Relaxed structures: P63/mmc Ti3Al(10-10) on Pnma IrSi(011)

3 cells of Ti3Al(10-10) on 2 of IrSi(011), with [1-210] along [100]; the film is strained by +1.5% and −3.7% in the plane and +1.6% along its normal. The learned potential PET-MAD placed the film on the substrate, for up to three pairs of terminations. DFT then relaxed up to 6 Å on each side of the interface, with the rest of the substrate held and the rest of the film rigid, and the same atoms of each slab alone.

The interface (18 Al, 32 Ir, 32 Si and 54 Ti atoms), relaxed in r2SCAN+rVV10:
136
Lattice="5.5291 0 0 0 14.0756 0 0 0 38.4" pbc="T T F"
Si 1.788 1.014 6.736
Si 0.975 4.537 6.74
Si 1.788 8.051 6.736
Si 0.975 11.574 6.74
Ir 2.784 3.061 7.366
Ir 5.508 6.583 7.369
Ir 2.784 10.098 7.366
Ir 5.508 13.62 7.369
Ir 0.074 2.496 7.581
Ir 2.689 6.018 7.591
Ir 0.074 9.534 7.581
Ir 2.689 13.055 7.591
Si 3.812 1.033 8.24
Si 4.481 4.549 8.245
Si 3.812 8.07 8.24
Si 4.481 11.587 8.245
Si 1.733 2.49 9.387
Si 1.025 6.008 9.392
Si 1.733 9.528 9.387
Si 1.025 13.046 9.392
Ir 0.002 0.98 10.187
Ir 2.757 4.497 10.186
Ir 0.002 8.018 10.187
Ir 2.757 11.535 10.186
Ir 2.779 0.499 10.37
Ir 5.511 4.019 10.376
Ir 2.779 7.537 10.37
Ir 5.511 11.057 10.376
Si 3.754 2.514 11.196
Si 4.536 6.035 11.196
Si 3.754 9.552 11.196
Si 4.536 13.073 11.196
Si 1.081 7.552 12.248
Si 1.014 0.49 12.255
Si 1.836 4.025 12.273
Si 1.755 11.086 12.29
Ir 0.053 2.53 13.04
Ir 0.005 9.558 13.036
Ir 2.778 13.134 13.08
Ir 0.091 5.452 13.167
Ir 2.793 2.042 13.331
Ir 2.85 6.06 13.345
Ir 2.751 9.097 13.438
Ir 0.01 12.609 13.389
Si 4.547 0.597 14.064
Si 3.889 3.97 14.071
Si 4.594 7.605 14.062
Si 3.791 11.152 14.088
Si 1.198 6.118 15.111
Si 1.136 2.35 15.21
Si 1.732 12.749 15.216
Si 0.889 9.267 15.258
Si 3.405 5.73 15.792
Ir 2.745 0.75 16.058
Ir 5.393 4.351 16.095
Ir 5.522 0.118 16.203
Ir 2.667 10.693 16.178
Ir 5.456 11.337 16.18
Ir 5.171 7.214 16.42
Ir 2.385 7.787 16.632
Si 4.615 2.282 16.701
Ir 2.637 3.663 16.882
Si 4.44 9.273 16.893
Si 3.661 12.803 16.972
Ti 1.221 5.77 18.067
Ti 1.113 1.24 18.222
Ti 3.928 5.782 18.354
Ti 1.048 10.551 18.373
Ti 3.781 0.984 18.526
Ti 3.819 10.734 18.652
Ti 5.205 3.478 19.068
Ti 5.296 12.925 19.123
Al 2.486 8.178 19.182
Ti 5.251 8.192 19.204
Al 2.453 3.483 19.328
Al 2.406 12.895 19.352
Ti 2.487 5.85 20.731
Ti 2.425 1.139 20.818
Al 5.282 5.811 20.785
Ti 2.421 10.5 20.827
Al 5.236 1.153 20.853
Al 5.239 10.543 20.904
Ti 1.084 3.494 21.726
Ti 3.886 3.501 21.677
Ti 1.085 8.167 21.718
Ti 3.887 8.16 21.667
Ti 3.869 12.882 21.666
Ti 1.071 12.876 21.814
Ti 1.048 1.143 23.355
Ti 3.83 1.149 23.356
Ti 1.048 5.835 23.355
Ti 3.83 5.841 23.356
Ti 1.048 10.527 23.355
Ti 3.83 10.533 23.356
Al 5.202 3.491 24.217
Al 5.202 8.183 24.217
Al 5.202 12.875 24.217
Ti 2.437 3.493 24.321
Ti 2.437 8.185 24.321
Ti 2.437 12.877 24.321
Ti 5.204 1.147 25.795
Ti 5.204 5.838 25.795
Ti 5.204 10.53 25.795
Al 2.44 1.147 25.898
Al 2.44 5.839 25.898
Al 2.44 10.531 25.898
Ti 1.061 3.499 26.762
Ti 3.81 3.487 26.76
Ti 1.061 8.191 26.762
Ti 3.81 8.179 26.76
Ti 1.061 12.882 26.762
Ti 3.81 12.871 26.76
Ti 1.062 1.147 28.394
Ti 3.818 1.145 28.395
Ti 1.062 5.839 28.394
Ti 3.818 5.837 28.395
Ti 1.062 10.531 28.394
Ti 3.818 10.528 28.395
Al 2.438 3.491 29.238
Al 2.438 8.183 29.238
Al 2.438 12.875 29.238
Ti 5.203 3.496 29.411
Ti 5.203 8.187 29.411
Ti 5.203 12.879 29.411
Ti 2.44 1.141 30.769
Ti 2.44 5.833 30.769
Ti 2.44 10.525 30.769
Al 5.204 1.146 30.979
Al 5.204 5.838 30.979
Al 5.204 10.53 30.979
Ti 1.162 3.49 31.705
Ti 3.717 3.493 31.703
Ti 1.162 8.182 31.705
Ti 3.717 8.185 31.703
Ti 1.162 12.874 31.705
Ti 3.717 12.877 31.703

The strained slab of P63/mmc Ti3Al(10-10) alone (18 Al and 54 Ti atoms), relaxed in r2SCAN+rVV10:
72
Lattice="5.5291 0 0 0 14.0756 0 0 0 26.88" pbc="T T F"
Ti 0.96 1.13 6.796
Ti 3.935 1.13 6.796
Ti 0.961 5.822 6.797
Ti 3.934 5.821 6.797
Ti 0.96 10.514 6.796
Ti 3.935 10.513 6.797
Al 2.448 3.475 7.478
Al 2.448 8.167 7.478
Al 2.448 12.859 7.478
Ti 5.212 3.475 7.741
Ti 5.212 8.167 7.741
Ti 5.212 12.859 7.741
Ti 2.447 1.13 9.061
Ti 2.447 5.822 9.062
Ti 2.447 10.514 9.062
Al 5.212 1.129 9.257
Al 5.212 5.82 9.257
Al 5.212 10.512 9.257
Ti 1.056 3.474 10.092
Ti 3.837 3.476 10.092
Ti 1.056 8.166 10.092
Ti 3.837 8.167 10.092
Ti 1.056 12.857 10.092
Ti 3.837 12.859 10.092
Ti 1.057 1.126 11.737
Ti 3.839 1.132 11.738
Ti 1.057 5.818 11.737
Ti 3.839 5.824 11.738
Ti 1.057 10.51 11.737
Ti 3.839 10.516 11.738
Al 5.211 3.474 12.599
Al 5.211 8.166 12.599
Al 5.211 12.858 12.599
Ti 2.446 3.476 12.703
Ti 2.446 8.168 12.703
Ti 2.446 12.86 12.703
Ti 5.213 1.13 14.177
Ti 5.213 5.822 14.177
Ti 5.213 10.514 14.177
Al 2.449 1.13 14.28
Al 2.449 5.822 14.28
Al 2.449 10.514 14.28
Ti 1.07 3.482 15.144
Ti 3.819 3.471 15.142
Ti 1.07 8.174 15.144
Ti 3.819 8.163 15.142
Ti 1.07 12.866 15.144
Ti 3.819 12.854 15.142
Ti 1.071 1.131 16.776
Ti 3.827 1.128 16.776
Ti 1.071 5.822 16.776
Ti 3.827 5.82 16.776
Ti 1.071 10.514 16.776
Ti 3.827 10.512 16.776
Al 2.447 3.475 17.62
Al 2.447 8.167 17.62
Al 2.447 12.858 17.62
Ti 5.212 3.479 17.793
Ti 5.212 8.171 17.793
Ti 5.212 12.863 17.793
Ti 2.449 1.124 19.151
Ti 2.449 5.816 19.151
Ti 2.449 10.508 19.151
Al 5.213 1.129 19.361
Al 5.213 5.821 19.361
Al 5.213 10.513 19.361
Ti 1.171 3.474 20.087
Ti 3.726 3.477 20.085
Ti 1.171 8.165 20.087
Ti 3.726 8.168 20.085
Ti 1.171 12.857 20.087
Ti 3.726 12.86 20.085

The interface (18 Al, 32 Ir, 32 Si and 54 Ti atoms), relaxed in r2SCAN+rVV10:
136
Lattice="5.5291 0 0 0 14.0756 0 0 0 38.4" pbc="T T F"
Si 1.788 1.014 6.684
Si 0.975 4.537 6.688
Si 1.788 8.051 6.684
Si 0.975 11.574 6.688
Ir 2.784 3.061 7.313
Ir 5.508 6.583 7.317
Ir 2.784 10.098 7.313
Ir 5.508 13.62 7.317
Ir 0.074 2.496 7.529
Ir 2.689 6.018 7.539
Ir 0.074 9.534 7.529
Ir 2.689 13.055 7.539
Si 3.812 1.033 8.188
Si 4.481 4.549 8.193
Si 3.812 8.07 8.188
Si 4.481 11.587 8.193
Si 1.733 2.49 9.335
Si 1.025 6.008 9.339
Si 1.733 9.528 9.335
Si 1.025 13.046 9.339
Ir 0.002 0.98 10.134
Ir 2.757 4.497 10.134
Ir 0.002 8.018 10.134
Ir 2.757 11.535 10.134
Ir 2.779 0.499 10.318
Ir 5.511 4.019 10.324
Ir 2.779 7.537 10.318
Ir 5.511 11.057 10.324
Si 3.754 2.514 11.144
Si 4.536 6.035 11.144
Si 3.754 9.552 11.144
Si 4.536 13.073 11.144
Si 0.983 0.551 12.225
Si 1.804 3.992 12.22
Si 1.051 7.546 12.184
Si 1.727 11.124 12.21
Ir 2.814 6.106 12.971
Ir 0.062 9.549 13.021
Ir 2.738 13.177 12.994
Ir 0.02 2.553 13.052
Ir 0.079 5.465 13.193
Ir 5.508 12.63 13.288
Ir 2.787 2.109 13.374
Ir 2.839 9.107 13.381
Si 4.62 7.442 13.928
Si 3.82 4.135 14.05
Si 4.533 0.606 14.113
Si 3.663 11.307 14.055
Si 1.603 5.912 15.127
Si 1.021 2.216 15.201
Si 1.015 9.325 15.185
Si 1.734 12.825 15.176
Si 4.112 9.309 15.411
Ir 0.033 4.303 16.041
Ir 5.387 11.29 15.956
Ir 2.856 0.801 16.086
Ir 2.77 3.712 16.146
Ir 0.106 0.189 16.283
Ir 5.245 7.43 16.331
Ir 2.452 7.906 16.413
Ir 2.592 10.873 16.398
Si 3.556 5.869 16.645
Si 4.529 2.302 16.931
Si 3.738 12.807 16.876
Ti 4.54 9.486 17.975
Al 1.844 0.102 18.305
Al 1.839 4.735 18.266
Al 1.835 9.447 18.325
Ti 4.641 4.666 18.416
Ti 4.555 0.183 18.64
Ti 0.427 11.833 18.586
Ti 0.583 7.135 19.037
Ti 3.371 7.128 19.004
Ti 0.463 2.437 19.122
Ti 3.184 2.46 19.204
Ti 3.249 11.762 19.191
Ti 0.399 9.515 20.621
Ti 0.507 4.787 20.734
Ti 3.202 9.423 20.742
Ti 0.523 0.055 20.756
Ti 3.103 0.118 20.844
Ti 3.155 4.781 20.781
Al 1.834 7.157 21.548
Al 1.808 2.456 21.629
Al 1.794 11.765 21.556
Ti 4.587 2.438 21.66
Ti 4.619 7.119 21.66
Ti 4.532 11.828 21.663
Ti 1.818 0.09 23.157
Ti 1.818 4.782 23.157
Ti 1.818 9.474 23.157
Al 4.583 0.091 23.26
Al 4.583 4.782 23.26
Al 4.583 9.474 23.26
Ti 0.424 2.431 24.122
Ti 3.205 2.442 24.124
Ti 0.424 7.123 24.122
Ti 3.205 7.134 24.124
Ti 0.424 11.815 24.122
Ti 3.205 11.826 24.124
Ti 0.427 0.087 25.77
Ti 3.209 0.093 25.771
Ti 0.427 4.779 25.77
Ti 3.209 4.785 25.771
Ti 0.427 9.47 25.77
Ti 3.209 9.476 25.771
Al 4.581 2.435 26.632
Al 4.581 7.127 26.632
Al 4.581 11.819 26.632
Ti 1.816 2.437 26.735
Ti 1.816 7.129 26.735
Ti 1.816 11.82 26.735
Ti 4.582 0.091 28.199
Ti 4.582 4.783 28.199
Ti 4.582 9.475 28.199
Al 1.817 0.091 28.296
Al 1.817 4.783 28.296
Al 1.817 9.475 28.296
Ti 0.413 2.436 29.187
Ti 3.214 2.438 29.181
Ti 0.413 7.128 29.187
Ti 3.214 7.129 29.181
Ti 0.413 11.82 29.187
Ti 3.214 11.821 29.181
Ti 0.449 0.088 30.771
Ti 3.202 0.093 30.764
Ti 0.449 4.779 30.771
Ti 3.202 4.785 30.764
Ti 0.449 9.471 30.771
Ti 3.202 9.476 30.764
Al 1.818 2.436 31.614
Al 1.818 7.128 31.614
Al 1.818 11.82 31.614
Ti 4.581 2.434 31.742
Ti 4.581 7.126 31.742
Ti 4.581 11.818 31.742

The strained slab of P63/mmc Ti3Al(10-10) alone (18 Al and 54 Ti atoms), relaxed in r2SCAN+rVV10:
72
Lattice="5.5291 0 0 0 14.0756 0 0 0 26.88" pbc="T T F"
Ti 4.541 0.11 6.642
Ti 4.541 4.802 6.642
Ti 4.541 9.494 6.642
Al 1.776 0.112 6.781
Al 1.776 4.804 6.781
Al 1.776 9.496 6.781
Ti 0.378 2.459 7.6
Ti 3.176 2.458 7.603
Ti 0.378 7.151 7.6
Ti 3.176 7.15 7.603
Ti 0.378 11.843 7.6
Ti 3.176 11.842 7.603
Ti 0.375 0.117 9.241
Ti 3.174 0.115 9.242
Ti 0.376 4.808 9.241
Ti 3.175 4.807 9.242
Ti 0.376 9.5 9.241
Ti 3.175 9.498 9.242
Al 1.774 2.461 10.056
Al 1.774 7.153 10.056
Al 1.774 11.845 10.056
Ti 4.538 2.462 10.204
Ti 4.538 7.154 10.204
Ti 4.538 11.845 10.204
Ti 1.777 0.115 11.652
Ti 1.777 4.807 11.652
Ti 1.777 9.499 11.652
Al 4.542 0.116 11.755
Al 4.542 4.808 11.755
Al 4.542 9.499 11.755
Ti 0.383 2.456 12.616
Ti 3.163 2.467 12.618
Ti 0.383 7.148 12.616
Ti 3.163 7.159 12.618
Ti 0.383 11.84 12.616
Ti 3.163 11.851 12.618
Ti 0.385 0.112 14.264
Ti 3.167 0.118 14.265
Ti 0.385 4.803 14.264
Ti 3.167 4.81 14.265
Ti 0.385 9.495 14.264
Ti 3.167 9.502 14.265
Al 4.54 2.46 15.127
Al 4.54 7.152 15.127
Al 4.54 11.844 15.127
Ti 1.775 2.462 15.23
Ti 1.775 7.154 15.23
Ti 1.775 11.845 15.23
Ti 4.54 0.116 16.694
Ti 4.54 4.808 16.694
Ti 4.54 9.5 16.694
Al 1.775 0.117 16.79
Al 1.775 4.808 16.79
Al 1.775 9.5 16.79
Ti 0.371 2.461 17.681
Ti 3.172 2.462 17.676
Ti 0.371 7.153 17.681
Ti 3.172 7.154 17.676
Ti 0.371 11.845 17.681
Ti 3.172 11.846 17.676
Ti 0.407 0.113 19.265
Ti 3.161 0.118 19.258
Ti 0.407 4.804 19.265
Ti 3.161 4.809 19.258
Ti 0.407 9.496 19.265
Ti 3.161 9.501 19.258
Al 1.776 2.461 20.109
Al 1.776 7.153 20.109
Al 1.776 11.845 20.109
Ti 4.54 2.459 20.237
Ti 4.54 7.151 20.237
Ti 4.54 11.843 20.237
